Relaxed structures: Cmcm ZrSi2(001) on Fd-3m LaRu2(110)

3 cells of ZrSi2(001) on 2 of LaRu2(110), with [3-10] along [1-1-2]; the film is strained by +3.4% and −2.0% in the plane and −0.1% along its normal. The learned potential PET-MAD placed the film on the substrate, for up to three pairs of terminations. DFT then relaxed up to 6 Å on each side of the interface, with the rest of the substrate held and the rest of the film rigid, and the same atoms of each slab alone.

The strained slab of Cmcm ZrSi2(001) alone (42 Si and 21 Zr atoms), relaxed in r2SCAN+rVV10:
63
Lattice="5.4147 7.6575 0 -5.4147 7.6575 0 0 0 25.6" pbc="T T F"
Si 0.016 4.486 7.158
Si -1.789 12.144 7.158
Si 1.821 12.144 7.158
Zr -1.789 6.585 7.398
Zr 1.821 6.585 7.398
Si -3.594 8.735 7.396
Si 0.016 8.735 7.396
Si 3.626 8.735 7.396
Zr 0.016 14.242 7.398
Zr -1.789 3.372 9.04
Zr 1.821 3.372 9.04
Zr 0.016 11.029 9.04
Si 0.016 1.13 9.081
Si -1.789 8.788 9.081
Si 1.821 8.788 9.081
Si -3.594 5.728 9.153
Si 0.016 5.728 9.153
Si 3.626 5.728 9.153
Si 0.016 4.203 10.949
Si -3.594 8.82 10.945
Si 0.016 8.82 10.945
Si 3.626 8.82 10.945
Si -1.789 11.86 10.949
Si 1.821 11.86 10.949
Zr -1.789 6.602 10.981
Zr 1.821 6.602 10.981
Zr 0.016 14.26 10.981
Si 0.016 1.131 12.801
Zr -1.789 3.321 12.801
Zr 1.821 3.321 12.801
Si -3.594 5.735 12.802
Si 0.016 5.735 12.802
Si 3.626 5.735 12.802
Si -1.789 8.788 12.801
Si 1.821 8.788 12.801
Zr 0.016 10.978 12.801
Si 0.016 4.147 14.633
Zr -1.789 6.614 14.613
Zr 1.821 6.614 14.613
Si -3.592 8.813 14.593
Si 0.018 8.813 14.593
Si 3.628 8.813 14.593
Si -1.789 11.804 14.633
Si 1.821 11.804 14.633
Zr 0.016 14.271 14.613
Si -3.593 5.671 16.434
Si 0.017 5.671 16.434
Si 3.627 5.671 16.434
Si 0.018 1.141 16.482
Zr -1.789 3.351 16.545
Zr 1.821 3.351 16.545
Si -1.787 8.798 16.482
Si 1.822 8.798 16.482
Zr 0.016 11.009 16.545
Si -3.59 8.712 18.14
Si 0.02 8.712 18.14
Si 3.63 8.712 18.14
Zr -1.787 6.6 18.168
Zr 1.823 6.6 18.168
Zr 0.018 14.258 18.168
Si 0.019 4.48 18.458
Si -1.786 12.137 18.458
Si 1.824 12.137 18.458

The interface (20 La, 40 Ru, 42 Si and 21 Zr atoms), relaxed in r2SCAN+rVV10:
123
Lattice="5.4147 7.6575 0 -5.4147 7.6575 0 0 0 38.4" pbc="T T F"
Ru -2.662 6.224 6.569
Ru 2.753 6.224 6.569
La 0.033 7.412 7.214
La 0.033 15.07 7.214
La -2.685 9.84 7.307
La 2.73 9.84 7.307
Ru -1.186 4.617 7.662
Ru 1.258 4.625 7.652
Ru -1.186 12.274 7.662
Ru 1.258 12.283 7.652
Ru -2.673 6.8 8.896
Ru 2.741 6.8 8.896
Ru 0.027 2.735 8.99
Ru 0.027 10.392 8.99
Ru -4.05 8.544 10.104
Ru 1.365 8.544 10.104
Ru -1.32 8.557 10.094
Ru 4.094 8.557 10.094
La -2.685 3.801 10.309
La 0.02 5.79 10.28
La -2.685 11.458 10.309
La 0.021 13.448 10.28
Ru 0.013 2.885 11.595
Ru 0.013 10.543 11.595
Ru -2.704 6.721 11.659
Ru 2.711 6.721 11.659
La 0 0 12.937
Ru -1.354 4.786 12.937
Ru 1.354 4.786 12.937
La 0 7.657 12.937
La -2.707 9.572 12.937
La 2.707 9.572 12.937
Ru -1.354 12.443 12.937
Ru 1.354 12.443 12.937
Ru -0.006 2.813 14.37
Ru 2.702 6.716 14.386
Ru -2.709 6.754 14.413
Ru -0.009 10.472 14.37
La -2.716 3.912 15.496
La -2.715 11.402 15.516
La 0.045 5.618 15.645
Ru -4.176 8.494 15.578
Ru -1.248 8.496 15.572
Ru 1.362 8.553 15.624
Ru 4.043 8.554 15.619
La -0.062 13.278 15.642
Ru -0.044 2.923 17.102
Ru 2.698 6.345 17.104
Ru -2.723 6.467 17.054
Ru 0.029 10.581 17.101
La -2.714 9.397 17.969
La 2.7 9.865 17.958
Ru 1.37 4.441 18.439
La 0.35 7.52 18.351
La 5.045 7.523 18.351
Ru -1.384 12.099 18.44
Ru -1.299 4.939 18.645
Ru 1.283 12.6 18.64
Ru -2.717 7.176 19.595
Ru 2.699 6.075 20.405
Si 0.449 5.284 20.465
Si -0.466 12.942 20.465
Si -2.717 5.061 20.636
Si 2.698 8.424 20.552
Zr -0.818 2.91 20.7
Si -4.388 8.418 20.713
Si -1.045 8.417 20.713
Zr 0.8 10.567 20.7
Zr -2.716 10.864 20.776
Si -0.916 5.121 22.545
Zr 0.853 7.433 22.501
Zr 4.545 7.433 22.5
Si 2.698 9.749 22.508
Si 0.9 12.779 22.545
Si 0.948 2.143 22.581
Zr -2.716 7.368 22.649
Si -0.966 9.8 22.581
Si 2.699 5.245 22.656
Si 0.878 5.221 24.315
Si -0.896 12.879 24.315
Zr -0.915 2.967 24.381
Si -2.716 5.178 24.382
Si 2.699 8.237 24.361
Si -4.534 8.262 24.406
Si -0.897 8.262 24.406
Zr 0.898 10.625 24.381
Zr -2.716 10.673 24.405
Si 0.894 2.131 26.226
Si -0.911 5.184 26.225
Si 2.699 5.184 26.225
Zr -2.716 7.374 26.226
Zr 0.894 7.374 26.226
Zr 4.504 7.374 26.226
Si -0.911 9.788 26.226
Si 2.699 9.788 26.226
Si 0.894 12.841 26.225
Zr -0.911 3.009 28.037
Si -2.714 5.209 28.017
Si 0.896 5.209 28.017
Zr -2.716 10.667 28.037
Zr 0.894 10.667 28.037
Si -0.909 12.866 28.017
Si -4.521 8.2 28.058
Si -0.911 8.2 28.058
Si 2.699 8.2 28.058
Si 0.895 2.067 29.859
Si -0.909 5.194 29.906
Si 2.7 5.194 29.906
Si -0.91 9.725 29.859
Si 2.7 9.725 29.859
Si 0.895 12.851 29.906
Zr -2.716 7.404 29.969
Zr 0.894 7.404 29.969
Zr 4.504 7.404 29.969
Zr -0.909 2.996 31.592
Si -2.712 5.108 31.565
Si 0.898 5.108 31.565
Zr -2.714 10.653 31.592
Zr 0.896 10.653 31.592
Si -0.907 12.765 31.565
Si -4.517 8.533 31.883
Si -0.908 8.533 31.883
Si 2.702 8.533 31.883

The slab of Fd-3m LaRu2(110) alone (20 La and 40 Ru atoms), relaxed in r2SCAN+rVV10:
60
Lattice="5.4147 7.6575 0 -5.4147 7.6575 0 0 0 25.92" pbc="T T F"
Ru -2.662 6.224 6.524
Ru 2.753 6.224 6.524
La 0.033 7.412 7.168
La 0.033 15.07 7.168
La -2.685 9.84 7.262
La 2.73 9.84 7.262
Ru -1.186 4.617 7.617
Ru 1.258 4.625 7.606
Ru -1.186 12.274 7.617
Ru 1.258 12.283 7.606
Ru 0.027 2.735 8.945
Ru -2.673 6.8 8.851
Ru 2.741 6.8 8.851
Ru 0.027 10.392 8.945
Ru -1.32 8.557 10.049
Ru 4.094 8.557 10.049
Ru -4.05 8.544 10.059
Ru 1.365 8.544 10.059
La 0.02 5.79 10.234
La 0.021 13.448 10.234
La -2.685 3.801 10.263
La -2.685 11.458 10.263
Ru 0.013 2.885 11.55
Ru 0.013 10.543 11.55
Ru -2.704 6.721 11.613
Ru 2.711 6.721 11.613
La 0 0 12.891
Ru -1.354 4.786 12.891
Ru 1.354 4.786 12.891
La 0 7.657 12.891
La -2.707 9.572 12.891
La 2.707 9.572 12.891
Ru -1.354 12.443 12.891
Ru 1.354 12.443 12.891
Ru 0.03 2.844 14.258
Ru -2.727 6.668 14.262
Ru 2.694 6.745 14.253
Ru -0.06 10.502 14.257
La -0.038 5.787 15.518
La -0.02 13.445 15.52
La 2.681 3.862 15.553
La 2.682 11.445 15.574
Ru 1.296 8.632 15.828
Ru 4.071 8.631 15.824
Ru -4.213 8.699 15.752
Ru -1.243 8.697 15.76
Ru -2.739 7.124 16.842
Ru 2.671 6.944 16.972
Ru -0.004 2.799 17.124
Ru -0.075 10.461 17.126
Ru 1.061 4.747 18.148
Ru -1.383 4.936 18.142
Ru -1.129 12.412 18.146
Ru 1.328 12.576 18.134
La -0.032 7.627 18.64
La 5.378 7.625 18.637
La -2.744 9.984 18.657
La 2.673 10.185 18.695
Ru 2.67 6.219 19.216
Ru -2.755 6.797 19.218

The interface (20 La, 40 Ru, 42 Si and 21 Zr atoms), relaxed in r2SCAN+rVV10:
123
Lattice="5.4147 7.6575 0 -5.4147 7.6575 0 0 0 38.4" pbc="T T F"
Ru 0.046 2.995 6.61
Ru -2.672 6.567 6.597
Ru 2.742 6.567 6.597
Ru 0.046 10.653 6.61
La 0.029 7.477 7.131
La -2.685 9.756 7.131
La 2.73 9.756 7.131
La 0.029 15.134 7.131
Ru -1.327 4.781 7.645
Ru 1.377 4.8 7.646
Ru -1.327 12.438 7.645
Ru 1.377 12.458 7.646
Ru 0.02 2.655 8.985
Ru -2.68 6.923 8.974
Ru 2.734 6.923 8.974
Ru 0.02 10.312 8.985
Ru -4.041 8.608 10.209
Ru -1.339 8.624 10.202
Ru 1.374 8.608 10.209
Ru 4.075 8.624 10.202
La -2.697 3.815 10.25
La 0.011 5.771 10.253
La -2.697 11.473 10.25
La 0.011 13.428 10.253
Ru 0 2.872 11.684
Ru -2.707 6.7 11.684
Ru 2.707 6.7 11.684
Ru 0 10.529 11.684
La 0 0 13.038
Ru -1.354 4.786 13.038
Ru 1.354 4.786 13.038
La 0 7.657 13.038
La -2.707 9.572 13.038
La 2.707 9.572 13.038
Ru -1.354 12.443 13.038
Ru 1.354 12.443 13.038
Ru -0.031 2.836 14.502
Ru 2.64 6.695 14.488
Ru -2.714 6.754 14.478
Ru -0.031 10.511 14.503
La -0.021 5.652 15.634
La -0.08 13.493 15.632
Ru 1.342 8.667 15.697
La 2.606 11.578 15.669
La 2.66 3.804 15.759
Ru -1.383 8.607 15.755
Ru -4.051 8.663 15.761
Ru 3.917 8.705 15.778
Ru -0.067 2.997 17.142
Ru 2.663 6.535 17.142
Ru -0.093 10.79 17.131
Ru -2.849 6.646 17.211
La 0.036 7.487 18.079
La -0.185 0.27 18.246
Ru -1.409 4.851 18.367
La 2.489 9.887 18.465
Ru -1.449 12.543 18.474
La -2.545 9.504 18.583
Ru 1.167 12.666 18.579
Ru 1.332 4.503 18.833
Si -0.476 3.863 20.335
Si -2.317 11.709 20.535
Zr -2.325 6.127 20.675
Si 1.298 11.585 20.652
Zr 1.367 6.218 20.839
Zr -0.445 13.723 20.849
Si -4.101 8.237 20.949
Si 3.191 8.249 20.919
Si -0.476 8.328 20.899
Zr 1.321 2.902 22.444
Si -0.506 5.236 22.477
Zr -0.514 10.589 22.507
Zr 3.156 10.567 22.475
Si -0.468 0.694 22.591
Si 3.129 5.284 22.587
Si -2.281 8.327 22.55
Si 1.331 8.386 22.571
Si 1.37 12.949 22.591
Si -0.469 3.78 24.357
Zr -2.261 6.158 24.41
Zr 1.309 6.17 24.392
Si -4.076 8.38 24.412
Si -0.473 8.388 24.407
Si 3.129 8.39 24.417
Si -2.304 11.404 24.378
Si 1.337 11.42 24.378
Zr -0.472 13.815 24.422
Si -0.477 0.704 26.22
Zr 1.328 2.895 26.221
Si -0.477 5.309 26.221
Si 3.133 5.309 26.221
Si -2.282 8.362 26.22
Si 1.328 8.362 26.22
Zr -0.477 10.552 26.221
Zr 3.133 10.552 26.221
Si 1.328 12.966 26.221
Zr -2.281 6.188 28.032
Zr 1.328 6.188 28.032
Si -4.085 8.387 28.012
Si -0.475 8.387 28.012
Si 3.135 8.387 28.012
Zr -0.477 13.845 28.032
Si -0.477 3.72 28.052
Si -2.281 11.378 28.052
Si 1.328 11.378 28.052
Si -0.475 0.714 29.901
Si -0.476 5.245 29.854
Si 3.134 5.245 29.854
Si -2.28 8.372 29.901
Si 1.33 8.372 29.901
Si 1.329 12.903 29.854
Zr 1.329 2.925 29.964
Zr -0.476 10.582 29.964
Zr 3.133 10.582 29.964
Zr -2.28 6.174 31.587
Zr 1.33 6.174 31.587
Si -4.082 8.286 31.56
Si -0.472 8.286 31.56
Si 3.137 8.286 31.56
Zr -0.475 13.832 31.587
Si -0.473 4.053 31.877
Si -2.278 11.711 31.877
Si 1.332 11.711 31.877
